Relaxed structures from a DFT study of O at the Σ13 (431)[-111] symmetric tilt grain boundary in fcc Cu

They can include metastable forms and reference structures, such as a clean host or a free molecule. Learned potentials proposed many of the starting structures, and made any amorphous part.

A bicrystal and its third vector (Cu203O), relaxed in r2SCAN:
204
Lattice="8.2576 5.2632 -0.0011 -2.0644 10.5264 -0.001 -0.0016 -0.0026 24.3679" pbc="T T T"
Cu -0.011 1.45 0
Cu 4.099 2.837 0
Cu 1.799 4.197 -0.001
Cu 4.052 5.264 -0.001
Cu 2.058 6.716 0
Cu -0.027 8.093 0.001
Cu 6.162 8.097 0
Cu 3.861 9.462 0
Cu -0.078 10.526 -0.002
Cu 6.115 10.526 -0.001
Cu 4.121 11.986 -0.002
Cu 5.926 14.721 0
Cu 0.017 5.758 1.168
Cu 6.209 5.763 1.168
Cu 2.08 11.03 1.166
Cu 2.088 2.027 1.319
Cu 4.155 7.292 1.323
Cu 6.218 12.553 1.319
Cu -0.05 3.341 1.592
Cu 2.02 8.61 1.592
Cu 4.083 13.876 1.594
Cu 4.132 4.708 2.219
Cu 0.001 9.959 2.212
Cu 6.192 9.956 2.214
Cu 0.049 0.896 2.394
Cu 2.115 6.164 2.396
Cu 4.177 11.432 2.393
Cu 0.01 7.593 2.751
Cu 6.202 7.59 2.77
Cu 2.076 12.868 2.753
Cu 2.029 3.757 3.069
Cu 4.091 9.021 3.074
Cu 6.155 14.279 3.071
Cu 0.013 5.14 3.515
Cu 6.207 5.152 3.524
Cu 2.077 10.415 3.513
Cu 2.082 1.337 3.8
Cu 4.146 6.604 3.818
Cu 6.207 11.858 3.802
Cu -0.004 2.723 4.14
Cu 2.06 7.995 4.135
Cu 4.125 13.263 4.143
Cu 4.116 4.146 4.574
Cu -0.018 9.394 4.561
Cu 6.174 9.388 4.568
Cu 0.007 0.301 4.862
Cu 2.075 5.569 4.865
Cu 4.134 10.84 4.863
Cu 0.005 6.979 5.205
Cu 2.073 12.259 5.211
Cu 6.199 6.975 5.257
Cu 2.05 3.139 5.567
Cu 4.11 8.406 5.57
Cu 6.175 13.656 5.567
Cu -0.01 4.532 5.937
Cu 2.053 9.813 5.93
Cu 6.187 4.552 5.957
Cu -0.004 11.247 6.248
Cu 4.135 5.989 6.286
Cu 6.186 11.231 6.257
Cu -0.005 2.112 6.634
Cu 2.065 7.392 6.616
Cu 4.13 12.665 6.642
Cu 4.117 3.557 6.993
Cu -0.021 8.798 6.975
Cu 6.163 8.783 7
Cu 2.055 4.964 7.33
Cu 4.103 10.23 7.331
Cu 6.178 15.478 7.321
Cu 0.001 6.384 7.616
Cu 2.067 11.663 7.625
Cu 6.209 6.363 7.752
Cu 2.05 2.541 8.039
Cu 6.185 13.035 8.046
Cu 4.11 7.803 8.055
Cu -0.047 3.915 8.382
Cu 6.173 3.948 8.437
Cu 2.028 9.195 8.379
Cu 4.136 5.399 8.724
Cu 6.154 10.632 8.681
Cu -0.026 10.652 8.66
Cu 0.014 1.492 9.149
Cu 2.072 6.779 9.104
Cu 4.164 12.043 9.145
Cu 4.115 2.939 9.426
Cu -0.027 8.196 9.434
Cu 6.15 8.148 9.48
Cu 6.154 14.844 9.742
Cu 1.982 4.385 9.77
Cu 4.05 9.626 9.791
Cu -0.041 5.842 9.963
Cu 2.053 11.094 9.971
Cu 6.203 5.74 10.28
Cu 2.116 1.957 10.537
Cu 4.111 7.175 10.584
Cu 6.214 12.482 10.679
Cu -0.047 3.316 10.839
Cu 1.999 8.506 10.862
Cu 4.048 13.782 10.904
Cu 4.026 4.741 11.033
Cu 6.13 10.038 11.019
Cu -0.053 10.063 11.009
Cu 0.432 1.227 12.178
Cu 1.997 3.804 12.183
Cu 0.008 5.336 12.186
O 6.831 5.848 12.184
Cu 2.286 6.332 12.177
Cu 6.169 7.72 12.183
Cu -0.039 7.778 12.182
Cu 4.097 9.07 12.184
Cu 2.102 10.522 12.186
Cu 4.33 11.602 12.174
Cu 2.046 12.957 12.18
Cu 6.079 14.512 12.183
Cu 4.022 4.737 13.335
Cu 6.127 10.036 13.348
Cu -0.056 10.06 13.36
Cu -0.049 3.312 13.529
Cu 1.996 8.502 13.505
Cu 4.047 13.777 13.458
Cu 6.211 12.479 13.682
Cu 2.113 1.954 13.827
Cu 4.107 7.172 13.78
Cu 6.199 5.737 14.086
Cu -0.046 5.838 14.41
Cu 2.048 11.09 14.397
Cu 1.978 4.381 14.598
Cu 4.046 9.622 14.576
Cu 6.151 14.839 14.625
Cu 4.112 2.935 14.94
Cu 6.146 8.144 14.886
Cu -0.03 8.192 14.934
Cu 0.01 1.489 15.22
Cu 4.16 12.04 15.219
Cu 2.068 6.775 15.265
Cu 4.132 5.395 15.642
Cu -0.031 10.647 15.705
Cu 6.15 10.628 15.686
Cu 6.169 3.945 15.929
Cu -0.051 3.91 15.987
Cu 2.024 9.191 15.991
Cu 2.046 2.536 16.327
Cu 4.107 7.799 16.311
Cu 6.181 13.031 16.32
Cu 6.205 6.359 16.614
Cu 2.063 11.659 16.741
Cu -0.003 6.38 16.754
Cu 2.052 4.96 17.037
Cu 4.098 10.226 17.035
Cu 6.174 15.473 17.046
Cu 4.113 3.553 17.373
Cu -0.024 8.794 17.394
Cu 6.159 8.779 17.367
Cu -0.009 2.108 17.734
Cu 4.126 12.661 17.722
Cu 2.061 7.388 17.753
Cu 4.132 5.985 18.08
Cu -0.008 11.242 18.117
Cu 6.182 11.227 18.11
Cu -0.014 4.527 18.432
Cu 6.184 4.548 18.41
Cu 2.049 9.809 18.439
Cu 2.047 3.135 18.799
Cu 4.106 8.401 18.796
Cu 6.172 13.651 18.8
Cu 6.195 6.971 19.11
Cu 0.002 6.975 19.164
Cu 2.07 12.255 19.154
Cu 0.004 0.297 19.507
Cu 2.071 5.565 19.503
Cu 4.13 10.836 19.501
Cu 4.112 4.142 19.792
Cu -0.022 9.39 19.808
Cu 6.171 9.384 19.798
Cu -0.008 2.718 20.229
Cu 2.056 7.991 20.234
Cu 4.121 13.259 20.221
Cu 4.142 6.6 20.549
Cu 2.078 1.333 20.567
Cu 6.204 11.854 20.565
Cu 6.204 5.148 20.842
Cu 0.009 5.135 20.853
Cu 2.074 10.411 20.856
Cu 2.025 3.752 21.297
Cu 4.088 9.017 21.293
Cu 6.151 14.275 21.296
Cu 0.006 7.589 21.618
Cu 6.198 7.586 21.596
Cu 2.072 12.864 21.612
Cu 0.046 0.891 21.975
Cu 2.112 6.159 21.973
Cu 4.174 11.428 21.971
Cu 4.128 4.704 22.147
Cu -0.003 9.954 22.157
Cu 6.188 9.952 22.153
Cu -0.053 3.337 22.777
Cu 2.017 8.606 22.777
Cu 4.079 13.872 22.772
Cu 2.085 2.022 23.048
Cu 4.152 7.288 23.043
Cu 6.215 12.549 23.048
Cu 0.014 5.753 23.201
Cu 6.205 5.759 23.198
Cu 2.077 11.026 23.199

A bicrystal and its third vector (Cu67O), relaxed in r2SCAN:
68
Lattice="6.1932 0 -0.0024 2.0644 5.2632 -0.002 -0.0096 -0.0055 24.235" pbc="T T T"
Cu 6.183 1.466 0
Cu 4.104 2.845 0.008
Cu 1.793 4.205 0.03
Cu 4.137 0.498 1.166
Cu 2.091 2.027 1.322
Cu 6.146 3.342 1.601
Cu 4.125 4.685 2.202
Cu 6.239 0.89 2.387
Cu 4.139 2.322 2.768
Cu 2.027 3.749 3.07
Cu 6.203 5.141 3.516
Cu 2.082 1.326 3.796
Cu 6.19 2.722 4.133
Cu 4.115 4.124 4.559
Cu 6.203 0.303 4.851
Cu 4.137 1.707 5.241
Cu 2.048 3.13 5.551
Cu 6.187 4.539 5.94
Cu 2.071 0.709 6.25
Cu 6.188 2.124 6.62
Cu 4.113 3.528 6.982
Cu 2.06 4.96 7.298
Cu 4.143 1.094 7.714
Cu 2.047 2.524 8.005
Cu 6.157 3.938 8.401
Cu 2.068 0.131 8.675
Cu 6.204 1.498 9.108
Cu 4.102 2.893 9.427
Cu 2.01 4.342 9.696
Cu 4.128 0.506 10.211
Cu 2.049 1.951 10.524
Cu 6.126 3.307 10.84
Cu 4.029 4.764 10.966
O 4.628 0.653 12.118
Cu 6.531 1.128 12.12
Cu 4.086 2.522 12.117
Cu 1.983 3.858 12.117
Cu 4.032 4.765 13.267
Cu 6.127 3.308 13.395
Cu 2.051 1.952 13.711
Cu 4.13 0.507 14.023
Cu 2.012 4.344 14.538
Cu 4.103 2.894 14.807
Cu 6.205 1.5 15.128
Cu 2.07 0.132 15.56
Cu 6.159 3.94 15.833
Cu 2.048 2.527 16.229
Cu 4.144 1.096 16.52
Cu 2.061 4.962 16.936
Cu 4.114 3.53 17.25
Cu 6.189 2.126 17.615
Cu 2.072 0.712 17.984
Cu 6.189 4.541 18.294
Cu 2.048 3.132 18.684
Cu 4.138 1.709 18.994
Cu 6.205 0.306 19.383
Cu 4.116 4.125 19.67
Cu 6.188 2.725 20.104
Cu 2.083 1.331 20.437
Cu 6.207 5.143 20.718
Cu 2.026 3.751 21.166
Cu 4.137 2.324 21.47
Cu 6.239 0.893 21.847
Cu 4.129 4.688 22.018
Cu 6.142 3.344 22.645
Cu 2.082 2.032 22.919
Cu 4.132 0.498 23.067
Cu 1.97 0.005 24.227
